Relaxed structures from a DFT study of CH3NHC adsorbed on Si-terminated MnP-type RhSi(011) (axes b < a < c)

They can include metastable forms and reference structures, such as a clean host or a free molecule. Learned potentials proposed many of the starting structures, and made any amorphous part.

A slab (C2H4NRh48Si48), relaxed in rev-vdW-DF2 with the first 48 atoms held:
103
Lattice="13.2151 0 0 -5.5688 11.9845 0 0 0 25" pbc="T T F"
Si 12.645 1.027 6
Si 5.431 1.414 6
Si 7.949 4.023 6
Si 0.735 4.41 6
Si 3.253 7.019 6
Si 9.255 7.406 6
Si -1.443 10.016 6
Si 4.559 10.403 6
Rh 10.353 0.718 6.726
Rh 1.421 2.201 6.726
Rh 5.657 3.714 6.726
Rh 9.94 5.197 6.726
Rh 0.961 6.71 6.726
Rh 5.244 8.194 6.726
Rh -3.735 9.707 6.726
Rh 0.548 11.19 6.726
Rh 3.475 0.243 6.992
Rh 7.711 1.756 6.992
Rh -1.221 3.239 6.992
Rh 3.015 4.752 6.992
Rh 7.298 6.235 6.992
Rh -1.681 7.748 6.992
Rh 2.602 9.231 6.992
Rh 6.838 10.744 6.992
Si 3.701 2.543 7.718
Si 9.702 2.93 7.718
Si -0.995 5.539 7.718
Si 5.006 5.926 7.718
Si 7.524 8.535 7.718
Si 0.31 8.922 7.718
Si 2.828 11.531 7.718
Si -4.386 11.918 7.718
Si 0.161 2.173 8.795
Si 6.162 2.559 8.795
Si 8.68 5.169 8.795
Si 1.466 5.556 8.795
Si 3.984 8.165 8.795
Si -3.23 8.552 8.795
Si -0.712 11.161 8.795
Si 5.289 11.548 8.795
Rh 6.848 0.35 9.521
Rh 11.084 1.863 9.521
Rh 2.152 3.346 9.521
Rh 6.388 4.859 9.521
Rh -2.544 6.343 9.521
Rh 1.692 7.856 9.521
Rh 5.975 9.339 9.521
Rh -3.004 10.852 9.521
Rh 8.439 2.914 9.727
Rh -0.474 4.392 9.735
Rh 3.745 5.929 9.718
Rh 8.044 7.387 9.736
Rh -0.95 8.913 9.735
Rh 3.351 10.384 9.735
Rh 7.571 11.908 9.735
Rh 4.248 1.433 9.799
Si 9.125 0.707 10.483
Si 1.933 1.08 10.493
Si 4.428 3.751 10.469
Si 10.443 4.078 10.482
Si -0.27 6.7 10.48
Si 5.755 7.073 10.495
Si 8.248 9.696 10.483
Si 1.061 10.06 10.478
Si 6.993 3.814 11.639
Si 5.61 0.392 11.652
Si 11.701 0.789 11.662
Si 0.915 3.445 11.66
Si 9.431 6.452 11.665
Si 2.314 6.765 11.66
Si 4.747 9.439 11.668
Si -2.386 9.776 11.668
Rh 3.027 4.547 12.23
Rh 3.299 0.148 12.298
Rh 7.693 1.57 12.259
Rh -1.389 3.159 12.264
Rh 7.135 6.153 12.277
Rh -1.682 7.563 12.267
Rh 2.445 9.137 12.255
Rh 6.831 10.561 12.268
Rh 0.705 1.16 12.506
Rh 5.016 2.533 12.482
Rh 9.225 4.158 12.504
Rh 0.319 5.617 12.491
Rh 4.529 7.15 12.506
Rh 8.831 8.624 12.498
Rh -0.156 10.128 12.508
Rh 4.14 11.621 12.502
Si 9.924 1.947 13.031
Si -1.991 5.334 13.04
Si 0.551 7.917 13.045
Si 1.853 11.301 13.035
Si 2.683 2.343 13.075
Si 6.53 8.322 13.064
Si -4.16 10.923 13.052
Si 5.229 4.982 13.199
C 5.476 3.447 14.202
H 5.151 1.009 15.187
N 5.745 3.009 15.399
H 6.887 1.242 15.539
C 5.869 1.598 15.771
H 5.958 3.692 16.13
H 5.669 1.489 16.844

A slab (C2H4NRh48Si48), relaxed in rev-vdW-DF2 with the first 48 atoms held:
103
Lattice="13.2151 0 0 -5.5688 11.9845 0 0 0 25" pbc="T T F"
Si 12.645 1.027 6
Si 5.431 1.414 6
Si 7.949 4.023 6
Si 0.735 4.41 6
Si 3.253 7.019 6
Si 9.255 7.406 6
Si -1.443 10.016 6
Si 4.559 10.403 6
Rh 10.353 0.718 6.726
Rh 1.421 2.201 6.726
Rh 5.657 3.714 6.726
Rh 9.94 5.197 6.726
Rh 0.961 6.71 6.726
Rh 5.244 8.194 6.726
Rh -3.735 9.707 6.726
Rh 0.548 11.19 6.726
Rh 3.475 0.243 6.992
Rh 7.711 1.756 6.992
Rh -1.221 3.239 6.992
Rh 3.015 4.752 6.992
Rh 7.298 6.235 6.992
Rh -1.681 7.748 6.992
Rh 2.602 9.231 6.992
Rh 6.838 10.744 6.992
Si 3.701 2.543 7.718
Si 9.702 2.93 7.718
Si -0.995 5.539 7.718
Si 5.006 5.926 7.718
Si 7.524 8.535 7.718
Si 0.31 8.922 7.718
Si 2.828 11.531 7.718
Si -4.386 11.918 7.718
Si 0.161 2.173 8.795
Si 6.162 2.559 8.795
Si 8.68 5.169 8.795
Si 1.466 5.556 8.795
Si 3.984 8.165 8.795
Si -3.23 8.552 8.795
Si -0.712 11.161 8.795
Si 5.289 11.548 8.795
Rh 6.848 0.35 9.521
Rh 11.084 1.863 9.521
Rh 2.152 3.346 9.521
Rh 6.388 4.859 9.521
Rh -2.544 6.343 9.521
Rh 1.692 7.856 9.521
Rh 5.975 9.339 9.521
Rh -3.004 10.852 9.521
Rh 4.224 1.398 9.735
Rh 8.437 2.919 9.726
Rh 3.746 5.916 9.738
Rh 8.045 7.388 9.734
Rh -0.953 8.912 9.73
Rh 3.354 10.395 9.744
Rh 7.569 11.912 9.733
Rh -0.48 4.386 9.78
Si 9.108 0.726 10.488
Si 1.932 1.085 10.473
Si 4.426 3.708 10.487
Si 10.442 4.071 10.476
Si -0.272 6.712 10.475
Si 5.755 7.072 10.485
Si 8.251 9.699 10.479
Si 1.055 10.076 10.486
Si 11.658 0.794 11.632
Si 0.938 3.477 11.649
Si 5.619 0.471 11.669
Si 7.019 3.789 11.665
Si 9.437 6.455 11.656
Si 2.319 6.794 11.668
Si 4.742 9.445 11.661
Si -2.386 9.792 11.661
Rh 3.309 0.173 12.262
Rh 7.696 1.576 12.295
Rh 3.013 4.588 12.285
Rh 7.15 6.158 12.268
Rh -1.691 7.584 12.262
Rh 2.44 9.162 12.274
Rh 6.832 10.576 12.258
Rh -1.334 3.114 12.357
Rh 0.709 1.173 12.491
Rh 5.012 2.648 12.507
Rh 9.258 4.132 12.479
Rh 0.301 5.64 12.495
Rh 4.547 7.161 12.508
Rh 8.837 8.638 12.497
Rh -0.162 10.161 12.503
Rh 4.135 11.621 12.475
Si 2.716 2.345 13.033
Si 5.249 4.949 13.045
Si -2.011 5.374 13.047
Si 0.543 7.946 13.034
Si 6.539 8.341 13.042
Si -4.159 10.946 13.037
Si 1.83 11.335 13.066
Si 9.866 1.899 13.258
C 11.375 2.424 14.182
H 0.18 3.93 15.061
N 11.89 2.501 15.378
H 0.77 2.314 15.538
C -0.017 3.067 15.711
H 11.378 2.073 16.153
H -0.013 3.375 16.764

A slab (C2H4NRh48Si48), relaxed in rev-vdW-DF2 with the first 48 atoms held:
103
Lattice="13.2151 0 0 -5.5688 11.9845 0 0 0 25" pbc="T T F"
Si 12.645 1.027 6
Si 5.431 1.414 6
Si 7.949 4.023 6
Si 0.735 4.41 6
Si 3.253 7.019 6
Si 9.255 7.406 6
Si -1.443 10.016 6
Si 4.559 10.403 6
Rh 10.353 0.718 6.726
Rh 1.421 2.201 6.726
Rh 5.657 3.714 6.726
Rh 9.94 5.197 6.726
Rh 0.961 6.71 6.726
Rh 5.244 8.194 6.726
Rh -3.735 9.707 6.726
Rh 0.548 11.19 6.726
Rh 3.475 0.243 6.992
Rh 7.711 1.756 6.992
Rh -1.221 3.239 6.992
Rh 3.015 4.752 6.992
Rh 7.298 6.235 6.992
Rh -1.681 7.748 6.992
Rh 2.602 9.231 6.992
Rh 6.838 10.744 6.992
Si 3.701 2.543 7.718
Si 9.702 2.93 7.718
Si -0.995 5.539 7.718
Si 5.006 5.926 7.718
Si 7.524 8.535 7.718
Si 0.31 8.922 7.718
Si 2.828 11.531 7.718
Si -4.386 11.918 7.718
Si 0.161 2.173 8.795
Si 6.162 2.559 8.795
Si 8.68 5.169 8.795
Si 1.466 5.556 8.795
Si 3.984 8.165 8.795
Si -3.23 8.552 8.795
Si -0.712 11.161 8.795
Si 5.289 11.548 8.795
Rh 6.848 0.35 9.521
Rh 11.084 1.863 9.521
Rh 2.152 3.346 9.521
Rh 6.388 4.859 9.521
Rh -2.544 6.343 9.521
Rh 1.692 7.856 9.521
Rh 5.975 9.339 9.521
Rh -3.004 10.852 9.521
Rh 4.227 1.403 9.74
Rh 8.443 2.915 9.728
Rh -0.474 4.394 9.733
Rh 3.74 5.912 9.732
Rh 8.045 7.386 9.734
Rh -0.95 8.91 9.733
Rh 3.349 10.382 9.74
Rh 7.569 11.905 9.74
Si 9.128 0.705 10.475
Si 1.931 1.087 10.475
Si 4.439 3.72 10.496
Si 10.448 4.077 10.477
Si -0.278 6.701 10.485
Si 5.762 7.063 10.469
Si 8.247 9.693 10.482
Si 1.055 10.07 10.487
Si 6.992 3.776 11.628
Si 2.275 6.798 11.61
Si 5.611 0.454 11.661
Si 11.706 0.781 11.667
Si 0.926 3.477 11.669
Si 9.428 6.45 11.655
Si 4.737 9.414 11.673
Si -2.39 9.775 11.665
Rh 7.125 6.123 12.245
Rh 3.309 0.161 12.262
Rh 7.707 1.574 12.252
Rh -1.383 3.159 12.259
Rh 2.998 4.611 12.334
Rh -1.693 7.571 12.269
Rh 2.435 9.146 12.278
Rh 6.818 10.542 12.27
Rh 0.719 1.171 12.493
Rh 5.021 2.644 12.483
Rh 9.225 4.154 12.492
Rh 0.307 5.644 12.52
Rh 4.511 7.11 12.452
Rh 8.822 8.621 12.498
Rh -0.163 10.152 12.505
Rh 4.138 11.615 12.489
Si 9.935 1.94 13.032
Si 2.723 2.335 13.048
Si -1.996 5.333 13.039
Si -4.165 10.929 13.035
Si 1.838 11.328 13.042
Si 0.535 7.942 13.063
Si 6.513 8.287 13.083
Si 5.458 4.85 13.362
C 3.846 5.439 13.997
H 2.29 6.254 14.977
N 3.266 5.948 15.071
H 4.378 7.354 16.199
C 3.978 6.33 16.286
H 4.811 5.633 16.442
H 3.293 6.283 17.142

A slab (C2H4NRh48Si48), relaxed in rev-vdW-DF2 with the first 48 atoms held:
103
Lattice="13.2151 0 0 -5.5688 11.9845 0 0 0 25" pbc="T T F"
Si 12.645 1.027 6
Si 5.431 1.414 6
Si 7.949 4.023 6
Si 0.735 4.41 6
Si 3.253 7.019 6
Si 9.255 7.406 6
Si -1.443 10.016 6
Si 4.559 10.403 6
Rh 10.353 0.718 6.726
Rh 1.421 2.201 6.726
Rh 5.657 3.714 6.726
Rh 9.94 5.197 6.726
Rh 0.961 6.71 6.726
Rh 5.244 8.194 6.726
Rh -3.735 9.707 6.726
Rh 0.548 11.19 6.726
Rh 3.475 0.243 6.992
Rh 7.711 1.756 6.992
Rh -1.221 3.239 6.992
Rh 3.015 4.752 6.992
Rh 7.298 6.235 6.992
Rh -1.681 7.748 6.992
Rh 2.602 9.231 6.992
Rh 6.838 10.744 6.992
Si 3.701 2.543 7.718
Si 9.702 2.93 7.718
Si -0.995 5.539 7.718
Si 5.006 5.926 7.718
Si 7.524 8.535 7.718
Si 0.31 8.922 7.718
Si 2.828 11.531 7.718
Si -4.386 11.918 7.718
Si 0.161 2.173 8.795
Si 6.162 2.559 8.795
Si 8.68 5.169 8.795
Si 1.466 5.556 8.795
Si 3.984 8.165 8.795
Si -3.23 8.552 8.795
Si -0.712 11.161 8.795
Si 5.289 11.548 8.795
Rh 6.848 0.35 9.521
Rh 11.084 1.863 9.521
Rh 2.152 3.346 9.521
Rh 6.388 4.859 9.521
Rh -2.544 6.343 9.521
Rh 1.692 7.856 9.521
Rh 5.975 9.339 9.521
Rh -3.004 10.852 9.521
Rh 4.221 1.399 9.743
Rh 8.447 2.927 9.742
Rh -0.477 4.393 9.731
Rh 3.752 5.922 9.742
Rh 3.352 10.381 9.736
Rh 7.575 11.912 9.734
Rh 8.051 7.408 9.768
Rh -0.953 8.89 9.799
Si 9.127 0.708 10.483
Si 1.934 1.093 10.495
Si 4.426 3.713 10.489
Si 10.459 4.07 10.472
Si -0.25 6.686 10.476
Si 5.758 7.068 10.512
Si 8.26 9.711 10.466
Si 1.073 10.075 10.49
Si 9.426 6.443 11.606
Si -2.348 9.851 11.627
Si 5.628 0.49 11.667
Si 11.724 0.784 11.66
Si 0.929 3.503 11.665
Si 7.004 3.816 11.664
Si 2.318 6.82 11.665
Si 4.768 9.451 11.666
Rh 3.33 0.193 12.309
Rh 7.727 1.598 12.276
Rh -1.362 3.159 12.266
Rh 3.009 4.616 12.286
Rh 7.154 6.171 12.331
Rh 2.467 9.178 12.296
Rh 6.892 10.547 12.255
Rh 0.726 1.188 12.513
Rh 5.013 2.662 12.512
Rh 9.243 4.164 12.495
Rh 0.279 5.694 12.529
Rh 4.549 7.173 12.534
Rh -0.141 10.173 12.506
Rh 4.166 11.626 12.502
Rh -1.795 7.647 12.555
Rh 8.884 8.61 12.722
Si 9.957 1.944 13.037
Si -1.985 5.287 13.034
Si 1.855 11.357 13.042
Si 2.713 2.38 13.05
Si 5.247 4.955 13.071
Si 0.579 7.979 13.069
Si 6.54 8.337 13.099
Si -4.134 10.984 13.059
C -3.021 7.995 14.055
N -2.995 7.902 15.359
H -1.106 7.026 15.541
H 9.371 8.173 15.861
C -1.852 7.504 16.186
H -1.405 8.388 16.665
H -2.186 6.797 16.956

A slab (C2H4NRh48Si48), relaxed in rev-vdW-DF2 with the first 48 atoms held:
103
Lattice="13.2151 0 0 -5.5688 11.9845 0 0 0 25" pbc="T T F"
Si 12.645 1.027 6
Si 5.431 1.414 6
Si 7.949 4.023 6
Si 0.735 4.41 6
Si 3.253 7.019 6
Si 9.255 7.406 6
Si -1.443 10.016 6
Si 4.559 10.403 6
Rh 10.353 0.718 6.726
Rh 1.421 2.201 6.726
Rh 5.657 3.714 6.726
Rh 9.94 5.197 6.726
Rh 0.961 6.71 6.726
Rh 5.244 8.194 6.726
Rh -3.735 9.707 6.726
Rh 0.548 11.19 6.726
Rh 3.475 0.243 6.992
Rh 7.711 1.756 6.992
Rh -1.221 3.239 6.992
Rh 3.015 4.752 6.992
Rh 7.298 6.235 6.992
Rh -1.681 7.748 6.992
Rh 2.602 9.231 6.992
Rh 6.838 10.744 6.992
Si 3.701 2.543 7.718
Si 9.702 2.93 7.718
Si -0.995 5.539 7.718
Si 5.006 5.926 7.718
Si 7.524 8.535 7.718
Si 0.31 8.922 7.718
Si 2.828 11.531 7.718
Si -4.386 11.918 7.718
Si 0.161 2.173 8.795
Si 6.162 2.559 8.795
Si 8.68 5.169 8.795
Si 1.466 5.556 8.795
Si 3.984 8.165 8.795
Si -3.23 8.552 8.795
Si -0.712 11.161 8.795
Si 5.289 11.548 8.795
Rh 6.848 0.35 9.521
Rh 11.084 1.863 9.521
Rh 2.152 3.346 9.521
Rh 6.388 4.859 9.521
Rh -2.544 6.343 9.521
Rh 1.692 7.856 9.521
Rh 5.975 9.339 9.521
Rh -3.004 10.852 9.521
Rh 8.44 2.914 9.727
Rh -0.474 4.392 9.735
Rh 3.745 5.929 9.718
Rh 8.044 7.387 9.736
Rh -0.951 8.911 9.733
Rh 3.35 10.383 9.734
Rh 7.571 11.907 9.735
Rh 4.248 1.435 9.799
Si 9.127 0.705 10.48
Si 1.931 1.083 10.492
Si 4.429 3.75 10.474
Si 10.445 4.078 10.481
Si -0.27 6.7 10.48
Si 5.753 7.076 10.494
Si 8.248 9.696 10.484
Si 1.06 10.06 10.479
Si 5.611 0.387 11.65
Si 6.997 3.815 11.635
Si 11.702 0.789 11.664
Si 0.917 3.444 11.662
Si 9.429 6.452 11.664
Si 2.312 6.766 11.659
Si 4.747 9.443 11.667
Si -2.386 9.774 11.666
Rh 3.029 4.547 12.234
Rh 3.3 0.151 12.287
Rh 7.691 1.56 12.253
Rh -1.389 3.159 12.264
Rh 7.131 6.154 12.272
Rh -1.684 7.561 12.267
Rh 2.444 9.14 12.258
Rh 6.832 10.562 12.27
Rh 0.707 1.163 12.507
Rh 5.03 2.528 12.489
Rh 9.223 4.156 12.504
Rh 0.318 5.616 12.491
Rh 4.526 7.158 12.507
Rh 8.831 8.623 12.5
Rh -0.158 10.126 12.506
Rh 4.138 11.621 12.502
Si 9.923 1.946 13.027
Si -1.992 5.333 13.041
Si 0.55 7.916 13.045
Si -4.158 10.925 13.048
Si 1.847 11.303 13.047
Si 2.692 2.342 13.082
Si 6.53 8.323 13.066
Si 5.205 4.996 13.204
C 5.613 3.464 14.157
N 6.198 3.051 15.244
H 6.438 2.056 15.31
H 7.814 3.958 16.242
H 6.311 4.927 16.155
C 6.715 3.919 16.302
H 6.415 3.533 17.285
